Relaxed structures from a DFT study of an O vacancy near the interface of amorphous Al2O3 on β-Ga2O3(-201)

They can include metastable forms and reference structures, such as a clean host or a free molecule. Learned potentials proposed many of the starting structures, and made any amorphous part.

A reaction's end (Al48Ga60H2O161, charge +2), relaxed in r2SCAN:
271
Lattice="10.5862 0 0 0.3246 10.5813 0 0 0 25.3893" pbc="T T T"
Al 0.464 9.934 0.031
Ga 5.975 8.68 0.129
Ga 3.687 6.657 0.217
Ga 9.887 2.254 0.349
Ga 7.833 0.141 0.423
Ga 1.697 4.236 0.44
O 3.383 4.857 0.829
O 5.453 6.942 0.796
O 0.992 2.675 1.094
O 0.403 5.514 1.076
O 7.604 9.078 1.051
O 4.769 9.951 1.108
O 9.595 0.47 1.186
O 3.889 1.913 1.239
O 6.215 4.014 1.154
O 8.394 6.134 1.163
O 6.657 1.428 1.268
O 2.619 7.687 1.288
O 10.493 8.49 1.312
O 1.854 10.43 1.318
O 8.83 3.381 1.419
Ga 6.469 5.879 2.013
Ga 4.35 3.758 2.081
Ga 2.087 1.6 2.228
Ga 1.045 7.181 2.235
Ga 8.699 8.021 2.182
Ga 3.22 9.274 2.157
Ga 5.08 0.789 2.41
Ga 7.281 2.893 2.47
Ga 9.396 4.942 2.469
Ga 10.852 10.111 2.628
O 4.953 5.302 3.134
O 2.779 3.202 3.177
O 7.134 7.352 3.165
O 3.328 0.384 3.298
O 5.517 2.523 3.333
O 9.904 6.711 3.258
O 7.677 4.634 3.352
O 2.073 6.034 3.439
O 4.288 8.194 3.428
O 1.498 8.828 3.406
O 0.643 1.071 3.501
O 9.272 9.442 3.465
O 6.457 10.263 3.526
O 8.328 1.774 3.617
O 10.525 3.936 3.588
Ga 3.792 6.494 3.933
Ga 5.996 8.534 3.995
Ga 7.805 0.1 4.144
Ga 10.02 2.263 4.14
Ga 1.669 4.354 4.06
Ga 3.205 0.521 5.141
Ga 9.763 6.882 5.117
Ga 5.39 2.649 5.177
Ga 7.573 4.769 5.186
Ga 1.392 8.951 5.234
O 4.894 0.973 5.743
O 9.266 5.218 5.75
O 7.074 3.097 5.777
O 0.847 7.287 5.761
O 3.065 9.446 5.776
O 4.235 3.833 5.95
O 1.499 4.484 5.94
O 3.67 6.606 5.861
O 8.621 8.062 5.938
O 5.868 8.713 5.893
O 7.702 0.267 5.996
O 2.078 1.706 5.982
O 9.891 2.391 6.002
O 6.426 5.955 5.954
O 10.811 10.161 5.991
Ga 4.854 5.388 6.912
Ga 1.907 6.232 6.939
Ga 7.064 7.502 6.924
Ga 4.11 8.348 6.919
Ga 0.519 1.128 6.972
Ga 8.125 2.022 6.991
Ga 2.689 3.249 6.958
Ga 10.31 4.141 6.973
Ga 9.247 9.584 6.964
Ga 6.268 10.482 6.955
O 9.339 0.779 8.002
O 6.572 1.44 8.024
O 0.942 2.901 8.016
O 8.756 3.563 8.024
O 3.107 5.019 7.981
O 0.368 5.648 8.028
O 5.285 7.123 7.964
O 2.547 7.767 7.973
O 7.473 9.237 7.977
O 4.738 9.878 7.993
O 3.709 2.201 8.239
O 5.869 4.341 8.227
O 8.091 6.462 8.205
O 10.269 8.537 8.239
O 1.531 0.079 8.259
Ga 3.251 0.494 8.733
Ga 5.407 2.644 8.741
Ga 7.58 4.785 8.687
Ga 9.793 6.852 8.775
Ga 1.394 8.952 8.754
Ga 9.236 0.897 9.835
Ga 2.956 5.174 9.818
Ga 5.165 7.284 9.805
Ga 7.357 9.374 9.82
Ga 0.848 3.035 9.856
O 4.634 5.621 10.44
O 6.851 7.708 10.419
O 9.033 9.823 10.435
O 0.3 1.395 10.49
O 2.534 3.5 10.486
O 5.869 0.001 10.6
O 3.129 0.634 10.618
O 5.3 2.788 10.64
O 7.49 4.926 10.582
O 3.999 8.442 10.617
O 1.25 9.088 10.63
O 8.102 2.103 10.661
O 10.277 4.207 10.692
O 1.82 6.345 10.667
O 9.667 6.979 10.661
Ga 8.654 3.711 11.53
Ga 5.76 4.574 11.51
Ga 1.374 0.251 11.601
Ga 6.518 1.506 11.595
Ga 3.571 2.351 11.628
Ga 10.092 8.729 11.641
Ga 4.651 9.97 11.608
Ga 0.288 5.773 11.704
Ga 7.9 6.672 11.675
Ga 2.46 7.865 11.66
O 2.007 1.798 12.644
O 6.951 3.333 12.637
O 10.716 10.298 12.624
O 4.71 1.159 12.718
O 6.338 6.048 12.664
O 8.54 8.18 12.676
O 2.855 9.591 12.66
O 7.509 0.462 12.848
O 9.123 5.398 12.754
O 0.679 7.535 12.795
O 5.69 8.912 12.811
O 4.367 3.88 12.901
O 1.385 4.67 12.862
O 3.489 6.816 12.939
O 9.647 2.681 13.03
Ga 9.207 0.819 13.384
Ga 5.187 7.272 13.445
Ga 7.361 9.351 13.42
Ga 0.953 3.011 13.451
Ga 3.038 5.15 13.523
H 9.219 3.152 13.8
Al 5.902 3.437 14.039
Al 2.724 9.699 14.429
Al 4.562 1.121 14.551
Al 9.138 5.59 14.559
Al 0.536 7.669 14.619
O 6.126 1.872 14.892
O 4.379 10.08 14.913
H 8.841 3.982 14.991
O 1.252 0.24 15.143
O 10.754 6.004 15.119
O 9.074 1.021 15.188
O 0.712 2.888 15.248
O 5.482 4.629 15.242
O 2.132 8.224 15.186
O 7.236 9.54 15.246
O 2.799 5.02 15.306
O 7.96 6.67 15.286
O 5.323 7.404 15.291
O 3.464 2.304 15.367
O 9.937 8.784 15.401
Al 6.383 6.091 15.924
Al 1.832 1.675 16.04
Al 7.235 0.821 16.078
Al 3.959 3.899 16.207
Al 5.527 9.076 16.157
Al 10.452 10.359 16.208
Al 9.716 2.699 16.343
Al 8.408 8.347 16.448
Al 1.325 5.191 16.494
O 7.955 2.447 16.876
O 5.562 0.22 16.951
Al 2.322 8.321 17.008
O 0.088 1.363 17.164
O 10.466 4.177 17.21
O 8.658 10.307 17.229
O 6.717 8.133 17.341
O 3.935 9.066 17.266
O 6.924 5.269 17.368
O 1.466 6.799 17.357
O 2.612 4.197 17.497
O 1.001 9.468 17.462
O 2.571 1.029 17.567
O 5.06 3.535 17.686
O 9.276 7.224 17.694
Al 4.076 0.158 17.924
Al 6.961 3.443 18.041
Al 1.055 0.412 18.336
Al 8.198 5.954 18.365
Al 0.304 7.434 18.712
Al 3.797 4.128 18.785
Al 7.789 0.491 18.872
Al 10.199 4.115 18.965
O 8.446 4.259 18.965
O 6.652 1.905 19.081
Al 6.599 8.26 19.137
O 10.676 5.76 19.565
O 2.091 7.91 19.611
O 4.398 0.443 19.655
O 4.17 5.581 19.677
O 7.463 6.798 19.723
O 4.902 8.346 19.721
O 7.535 9.61 19.729
O 9.159 0.676 19.894
O 0.461 2.868 19.863
O 10.289 8.589 19.935
O 1.178 0.159 19.992
O 3.483 2.921 20.02
Al 3.59 7.187 20.15
Al 5.247 2.066 20.257
Al 1.934 3.06 20.839
Al 4.415 9.726 20.81
Al 10.53 1.264 20.937
O 5.824 3.716 20.935
Al 1.226 9.088 20.884
Al 9.058 9.585 20.909
Al 5.035 5.296 21.344
Al 0.323 5.824 21.321
Al 7.983 6.484 21.404
O 1.663 4.661 21.67
O 9.241 5.227 21.834
O 4.083 6.854 21.824
O 2.92 9.414 21.776
O 8.646 8.018 21.937
O 10.598 10.226 21.941
O 5.426 1.466 21.951
O 1.56 1.816 21.969
O 0.913 7.333 22.002
O 6.406 6.233 22.082
O 5.549 9.311 22.089
O 9.491 2.199 22.241
O 8.148 10.541 22.322
O 4.291 4.384 22.746
Al 6.165 0.061 22.756
Al 5.613 3.121 22.751
Al 5.484 7.637 22.841
Al 8.893 3.727 22.902
Al 9.255 0.643 23.235
Al 2.657 4.755 23.171
O 7.192 3.696 23.48
Al 3.108 9.404 23.571
Al 1.74 1.714 23.693
Al 0.987 7.367 23.743
Al 8.628 8.277 23.692
O 6.92 7.952 24.003
O 3.059 0.526 24.105
O 2.067 3.404 24.154
O 2.2 6.126 24.217
O 9.874 7.03 24.24
O 4.272 8.154 24.202
O 1.528 8.949 24.269
O 0.237 1.023 24.369
O 5.274 2.406 24.397
O 9.756 4.136 24.413
O 9.409 9.72 24.415
O 6.204 10.491 24.509
O 8.26 1.668 24.681
Al 4.493 0.967 25.146
Al 6.819 2.877 25.136
Al 9.587 5.649 25.297

A reaction's end (Al48Ga60H2O161, charge +2), relaxed in r2SCAN:
271
Lattice="10.5862 0 0 0.3246 10.5813 0 0 0 25.3893" pbc="T T T"
Al 0.466 9.929 0.03
Ga 5.977 8.677 0.13
Ga 3.688 6.654 0.218
Ga 7.835 0.139 0.423
Ga 9.888 2.25 0.35
Ga 1.698 4.233 0.436
O 3.385 4.853 0.822
O 5.455 6.939 0.792
O 7.608 9.074 1.046
O 0.995 2.67 1.087
O 0.405 5.512 1.072
O 4.77 9.949 1.105
O 9.597 0.466 1.183
O 3.89 1.91 1.236
O 6.215 4.012 1.153
O 8.396 6.132 1.161
O 6.658 1.428 1.264
O 2.619 7.686 1.285
O 10.495 8.487 1.31
O 1.856 10.426 1.314
O 8.829 3.38 1.413
Ga 6.47 5.877 2.015
Ga 4.35 3.756 2.08
Ga 2.088 1.597 2.226
Ga 1.047 7.178 2.235
Ga 8.701 8.017 2.182
Ga 3.221 9.271 2.158
Ga 5.08 0.787 2.41
Ga 7.282 2.891 2.471
Ga 9.397 4.939 2.469
Ga 10.853 10.107 2.628
O 4.952 5.3 3.132
O 2.779 3.201 3.172
O 7.134 7.35 3.164
O 3.329 0.381 3.295
O 5.518 2.52 3.331
O 9.906 6.708 3.257
O 7.678 4.632 3.352
O 2.076 6.03 3.436
O 4.29 8.19 3.426
O 1.5 8.825 3.405
O 0.644 1.069 3.495
O 9.273 9.438 3.462
O 6.459 10.258 3.522
O 8.331 1.77 3.612
O 10.527 3.93 3.583
Ga 3.793 6.491 3.938
Ga 5.997 8.531 3.998
Ga 7.806 0.097 4.144
Ga 10.022 2.258 4.142
Ga 1.669 4.351 4.06
Ga 3.205 0.518 5.141
Ga 9.766 6.879 5.118
Ga 5.393 2.645 5.179
Ga 7.576 4.764 5.19
Ga 1.394 8.95 5.236
O 4.896 0.967 5.737
O 9.27 5.213 5.746
O 7.078 3.09 5.773
O 0.851 7.284 5.759
O 3.069 9.44 5.77
O 1.503 4.482 5.937
O 3.673 6.602 5.863
O 8.625 8.055 5.945
O 5.87 8.709 5.895
O 7.702 0.262 5.994
O 2.078 1.704 5.976
O 9.893 2.384 6.001
O 4.24 3.83 5.951
O 6.428 5.952 5.955
O 10.812 10.161 5.987
Ga 4.86 5.381 6.918
Ga 1.911 6.232 6.94
Ga 7.066 7.495 6.93
Ga 4.109 8.348 6.923
Ga 0.521 1.124 6.976
Ga 8.126 2.016 6.995
Ga 2.691 3.243 6.958
Ga 10.314 4.137 6.972
Ga 9.25 9.585 6.966
Ga 6.266 10.479 6.955
O 9.335 0.769 8.008
O 6.568 1.435 8.02
O 0.945 2.898 8.01
O 8.761 3.555 8.015
O 3.112 5.016 7.98
O 0.37 5.65 8.022
O 5.285 7.121 7.966
O 2.547 7.767 7.977
O 7.473 9.234 7.977
O 4.737 9.877 7.998
O 3.709 2.197 8.239
O 5.881 4.335 8.234
O 8.091 6.451 8.217
O 10.273 8.541 8.241
O 1.539 0.072 8.252
Ga 3.251 0.494 8.749
Ga 5.407 2.639 8.748
Ga 7.596 4.766 8.709
Ga 9.796 6.855 8.767
Ga 1.395 8.954 8.769
Ga 9.225 0.888 9.846
Ga 2.963 5.167 9.817
Ga 5.155 7.286 9.804
Ga 7.348 9.387 9.815
Ga 0.837 3.031 9.852
O 4.639 5.62 10.442
O 6.843 7.718 10.414
O 0.303 1.379 10.462
O 2.521 3.503 10.487
O 9.02 9.811 10.459
O 5.858 0.003 10.6
O 3.121 0.638 10.633
O 8.073 2.097 10.641
O 5.281 2.787 10.643
O 7.511 4.903 10.599
O 4 8.445 10.627
O 1.249 9.094 10.646
O 10.26 4.219 10.653
O 1.83 6.353 10.655
O 9.674 6.995 10.657
Ga 5.772 4.561 11.498
Ga 1.351 0.273 11.636
Ga 6.508 1.507 11.601
Ga 3.544 2.356 11.646
Ga 8.691 3.647 11.604
Ga 0.298 5.757 11.649
Ga 7.891 6.655 11.607
Ga 4.647 9.977 11.617
Ga 2.458 7.874 11.664
Ga 10.096 8.742 11.673
O 6.915 3.334 12.636
O 10.69 10.315 12.649
O 4.706 1.165 12.727
O 1.985 1.82 12.666
O 9.111 5.424 12.71
O 6.342 6.05 12.659
O 8.558 8.105 12.745
O 2.861 9.598 12.674
O 0.691 7.554 12.812
O 5.705 8.916 12.816
O 7.511 0.461 12.854
O 4.339 3.883 12.903
O 1.346 4.681 12.859
O 3.481 6.811 12.941
O 9.64 2.691 12.974
Ga 9.204 0.943 13.361
Ga 0.819 3.018 13.413
Ga 5.183 7.272 13.431
Ga 7.385 9.349 13.419
Ga 3.001 5.141 13.507
Al 5.856 3.45 14.024
Al 9.124 6.001 14.355
Al 2.757 9.706 14.437
H 8.67 3.958 14.533
Al 4.582 1.131 14.553
Al 0.61 7.705 14.634
O 6.135 1.896 14.897
O 4.4 10.095 14.925
O 10.702 6.052 15.086
O 1.272 0.23 15.16
O 9.1 1.009 15.204
H 8.411 4.209 15.21
O 5.467 4.654 15.236
O 2.191 8.227 15.207
O 7.248 9.558 15.25
O 0.7 2.877 15.254
O 2.768 5.023 15.299
O 7.904 6.757 15.288
O 5.293 7.426 15.288
O 3.484 2.317 15.368
O 9.962 8.777 15.406
Al 6.35 6.128 15.931
Al 1.864 1.685 16.019
Al 7.257 0.826 16.058
Al 3.952 3.918 16.201
Al 5.532 9.091 16.154
Al 10.506 10.348 16.176
Al 9.768 2.604 16.372
Al 1.308 5.171 16.484
Al 8.406 8.411 16.483
O 7.984 2.486 16.839
O 5.579 0.232 16.951
Al 2.355 8.3 17.035
O 0.107 1.32 17.192
O 10.44 4.161 17.189
O 8.651 10.303 17.237
O 6.957 5.272 17.327
O 1.456 6.785 17.335
O 6.706 8.14 17.346
O 3.954 9.072 17.28
O 2.605 4.19 17.494
O 1.023 9.441 17.464
O 2.591 1.031 17.557
O 5.067 3.562 17.679
O 9.271 7.246 17.691
Al 4.097 0.167 17.923
Al 6.971 3.453 18.027
Al 1.096 0.381 18.332
Al 8.205 5.965 18.354
Al 0.303 7.443 18.697
Al 3.795 4.13 18.781
Al 7.783 0.481 18.877
Al 10.191 4.116 18.956
O 8.439 4.268 18.962
O 6.659 1.911 19.058
Al 6.589 8.257 19.143
O 10.671 5.763 19.549
O 2.096 7.907 19.586
O 4.409 0.445 19.655
O 4.168 5.583 19.674
O 7.457 6.793 19.716
O 4.898 8.344 19.729
O 7.53 9.604 19.734
O 9.15 0.672 19.9
O 0.456 2.872 19.855
O 10.291 8.589 19.931
O 1.182 0.154 19.992
O 3.484 2.92 20.012
Al 3.586 7.186 20.157
Al 5.257 2.07 20.252
Al 1.932 3.06 20.831
Al 4.418 9.729 20.812
Al 10.527 1.263 20.932
O 5.828 3.716 20.928
Al 1.224 9.085 20.884
Al 9.059 9.583 20.911
Al 5.035 5.294 21.342
Al 0.322 5.824 21.309
Al 7.982 6.481 21.398
O 1.664 4.662 21.659
O 9.242 5.224 21.824
O 4.08 6.847 21.826
O 2.92 9.406 21.77
O 5.437 1.465 21.944
O 8.648 8.012 21.932
O 10.601 10.223 21.937
O 1.559 1.816 21.961
O 0.917 7.332 21.989
O 6.404 6.233 22.076
O 5.548 9.311 22.091
O 9.491 2.196 22.238
O 8.15 10.535 22.323
O 4.291 4.377 22.738
Al 6.168 0.06 22.757
Al 5.616 3.118 22.75
Al 5.485 7.636 22.842
Al 8.895 3.725 22.901
Al 9.258 0.641 23.236
Al 2.657 4.753 23.165
O 7.194 3.694 23.477
Al 3.109 9.401 23.569
Al 1.74 1.712 23.688
Al 0.989 7.363 23.734
Al 8.629 8.274 23.689
O 6.921 7.95 24
O 3.061 0.524 24.098
O 2.066 3.402 24.146
O 2.2 6.124 24.209
O 9.876 7.026 24.232
O 4.273 8.151 24.199
O 1.529 8.945 24.262
O 0.239 1.02 24.364
O 5.277 2.402 24.393
O 9.758 4.137 24.407
O 9.412 9.716 24.412
O 6.206 10.489 24.508
O 8.263 1.664 24.678
Al 4.494 0.964 25.145
Al 6.821 2.874 25.138
Al 9.59 5.648 25.296

A reaction's end (Al48Ga60H2O161, charge +2), relaxed in r2SCAN:
271
Lattice="10.5862 0 0 0.3246 10.5813 0 0 0 25.3893" pbc="T T T"
Al 0.476 9.936 0.04
Ga 5.981 8.684 0.132
Ga 3.696 6.657 0.231
Ga 7.844 0.148 0.432
Ga 9.893 2.258 0.358
Ga 1.708 4.237 0.444
O 3.397 4.855 0.818
O 5.463 6.945 0.79
O 7.618 9.077 1.036
O 1.004 2.672 1.081
O 6.219 4.018 1.147
O 0.42 5.518 1.072
O 4.775 9.956 1.101
O 9.603 0.475 1.186
O 3.897 1.916 1.233
O 8.403 6.137 1.164
O 6.659 1.436 1.254
O 2.62 7.695 1.282
O 10.5 8.495 1.312
O 1.86 10.432 1.317
O 8.829 3.39 1.412
Ga 6.472 5.883 2.022
Ga 4.354 3.761 2.086
Ga 2.089 1.603 2.231
Ga 1.051 7.186 2.244
Ga 8.703 8.025 2.188
Ga 3.224 9.277 2.164
Ga 5.079 0.793 2.415
Ga 7.281 2.899 2.473
Ga 9.392 4.948 2.481
Ga 10.853 10.113 2.636
O 4.952 5.308 3.129
O 2.777 3.209 3.166
O 7.134 7.361 3.161
O 3.328 0.387 3.295
O 5.516 2.527 3.329
O 9.906 6.715 3.259
O 7.673 4.639 3.353
O 2.081 6.033 3.431
O 4.294 8.192 3.421
O 1.5 8.832 3.408
O 0.641 1.078 3.494
O 9.27 9.447 3.462
O 6.463 10.261 3.512
O 8.331 1.771 3.602
O 10.529 3.932 3.576
Ga 3.794 6.497 3.947
Ga 5.996 8.538 4.006
Ga 10.017 2.265 4.146
Ga 1.669 4.358 4.064
Ga 7.803 0.104 4.151
Ga 3.197 0.526 5.146
Ga 9.757 6.885 5.124
Ga 5.383 2.652 5.181
Ga 7.562 4.772 5.197
Ga 1.386 8.956 5.243
O 4.892 0.97 5.727
O 9.261 5.216 5.738
O 7.072 3.092 5.763
O 0.845 7.287 5.755
O 3.064 9.445 5.766
O 4.225 3.842 5.938
O 1.492 4.489 5.935
O 6.412 5.965 5.942
O 3.665 6.611 5.863
O 8.613 8.059 5.947
O 5.864 8.719 5.896
O 7.692 0.266 5.997
O 2.065 1.714 5.968
O 9.874 2.391 6
O 10.8 10.167 5.987
Ga 4.85 5.388 6.92
Ga 1.901 6.236 6.945
Ga 7.054 7.496 6.937
Ga 4.099 8.357 6.929
Ga 0.508 1.134 6.976
Ga 8.11 2.027 7.003
Ga 2.68 3.253 6.957
Ga 10.294 4.144 6.974
Ga 9.237 9.591 6.972
Ga 6.255 10.487 6.961
O 9.321 0.777 8.008
O 6.554 1.442 8.019
O 0.921 2.9 7.995
O 8.74 3.567 8.023
O 3.102 5.024 7.978
O 0.356 5.654 8.017
O 5.276 7.131 7.962
O 2.533 7.777 7.972
O 7.462 9.235 7.981
O 4.723 9.89 7.996
O 1.528 0.08 8.248
O 3.705 2.203 8.221
O 5.875 4.337 8.215
O 8.073 6.444 8.22
O 10.26 8.541 8.237
Ga 3.238 0.509 8.753
Ga 5.397 2.65 8.756
Ga 7.573 4.768 8.756
Ga 9.778 6.854 8.766
Ga 1.381 8.963 8.765
Ga 9.204 0.898 9.848
Ga 0.797 3.039 9.836
Ga 2.959 5.162 9.825
Ga 5.146 7.277 9.806
Ga 7.343 9.371 9.823
O 2.478 3.493 10.439
O 4.639 5.618 10.43
O 6.829 7.707 10.426
O 0.285 1.383 10.462
O 9.014 9.818 10.451
O 3.113 0.653 10.633
O 5.282 2.777 10.634
O 7.465 4.892 10.64
O 9.656 6.99 10.649
O 3.989 8.45 10.615
O 1.235 9.1 10.643
O 6.187 10.566 10.621
O 8.059 2.094 10.662
O 10.226 4.221 10.651
O 1.818 6.345 10.665
Ga 1.342 0.283 11.627
Ga 6.476 1.518 11.61
Ga 8.669 3.653 11.617
Ga 5.678 4.543 11.613
Ga 7.873 6.636 11.634
Ga 2.445 7.878 11.648
Ga 4.628 9.985 11.604
Ga 3.527 2.414 11.652
Ga 0.262 5.767 11.651
Ga 10.079 8.743 11.661
O 4.731 1.18 12.714
O 1.98 1.812 12.675
O 6.888 3.298 12.667
O 4.159 3.951 12.701
O 9.093 5.421 12.724
O 6.328 6.043 12.702
O 8.527 8.14 12.683
O 2.854 9.612 12.662
O 10.685 10.31 12.662
O 0.662 7.546 12.794
O 5.66 8.919 12.838
O 7.494 0.477 12.892
O 1.273 4.7 12.884
O 9.634 2.679 12.99
O 3.445 6.852 12.952
Ga 9.203 0.935 13.377
Ga 0.812 3.014 13.387
Ga 2.963 5.151 13.446
Ga 5.157 7.259 13.429
Ga 7.36 9.346 13.357
Al 6.582 3.447 14.367
Al 2.762 9.713 14.419
Al 4.649 1.19 14.5
Al 9.072 5.673 14.466
Al 0.545 7.658 14.598
H 8.187 4.16 14.833
O 4.411 10.149 14.927
O 6.274 1.809 15.012
O 10.686 5.991 15.114
O 1.287 0.231 15.183
O 9.094 1.039 15.246
O 2.14 8.229 15.165
O 7.261 9.468 15.229
O 0.786 2.87 15.256
O 5.586 4.596 15.261
O 2.83 5.044 15.264
O 7.953 6.719 15.315
O 5.288 7.389 15.295
O 3.564 2.321 15.37
O 9.954 8.773 15.426
Al 7.213 0.559 16.025
Al 1.969 1.671 15.988
Al 6.378 6.142 15.985
Al 4.019 3.93 16.146
Al 5.504 9.041 16.139
Al 10.509 10.349 16.196
H 7.932 3.572 16.277
Al 9.925 2.623 16.363
Al 8.431 8.236 16.393
Al 1.362 5.174 16.458
O 8.09 2.809 16.867
O 5.601 0.125 16.983
Al 2.337 8.29 16.968
O 0.098 1.307 17.236
O 10.501 4.165 17.21
O 1.49 6.774 17.338
O 6.726 8.071 17.325
O 3.94 9.033 17.251
O 8.643 10.397 17.268
O 2.651 4.177 17.445
O 6.978 5.292 17.41
O 1.026 9.427 17.472
O 2.616 1.01 17.55
O 5.107 3.577 17.713
O 9.31 7.231 17.699
Al 4.101 0.113 17.919
Al 1.118 0.369 18.335
Al 6.936 3.55 18.251
Al 8.253 5.989 18.413
Al 0.352 7.457 18.712
Al 3.794 4.131 18.765
Al 7.795 0.464 18.911
O 6.694 1.908 19.046
Al 10.23 4.131 18.976
O 8.475 4.305 19.056
Al 6.603 8.254 19.131
O 4.421 0.439 19.644
O 10.701 5.776 19.562
O 2.092 7.905 19.611
O 4.164 5.588 19.655
O 7.478 6.816 19.747
O 4.903 8.352 19.704
O 7.535 9.594 19.744
O 9.159 0.672 19.925
O 0.477 2.875 19.865
O 10.299 8.591 19.943
O 1.197 0.152 19.996
O 3.486 2.918 20
Al 3.593 7.191 20.145
Al 5.24 2.062 20.231
Al 1.948 3.065 20.845
O 5.852 3.73 20.842
Al 4.431 9.725 20.812
Al 10.547 1.262 20.943
Al 1.234 9.085 20.904
Al 9.075 9.581 20.934
Al 5.051 5.301 21.315
Al 0.342 5.836 21.325
Al 8.001 6.492 21.429
O 1.681 4.669 21.665
O 9.264 5.238 21.84
O 4.104 6.852 21.809
O 2.938 9.411 21.776
O 5.455 1.478 21.921
O 10.619 10.225 21.949
O 1.578 1.816 21.969
O 0.931 7.344 22.006
O 8.665 8.023 21.958
O 6.416 6.224 22.083
O 5.574 9.312 22.077
O 9.513 2.203 22.241
O 8.164 10.552 22.323
Al 5.636 3.116 22.739
O 4.306 4.358 22.688
Al 6.18 0.067 22.752
Al 5.498 7.639 22.844
Al 8.915 3.729 22.905
Al 9.27 0.65 23.246
Al 2.683 4.755 23.167
O 7.206 3.694 23.457
Al 3.119 9.409 23.577
Al 1.751 1.719 23.699
Al 8.643 8.275 23.717
Al 1.005 7.368 23.752
O 6.93 7.95 24.002
O 3.073 0.532 24.099
O 2.087 3.409 24.148
O 2.229 6.131 24.203
O 9.892 7.028 24.246
O 4.286 8.16 24.192
O 1.54 8.954 24.27
O 0.248 1.027 24.368
O 5.289 2.406 24.379
O 9.768 4.14 24.413
O 9.424 9.725 24.416
O 6.209 10.493 24.498
O 8.271 1.672 24.676
Al 4.505 0.969 25.148
Al 6.828 2.878 25.14
Al 9.601 5.648 25.308
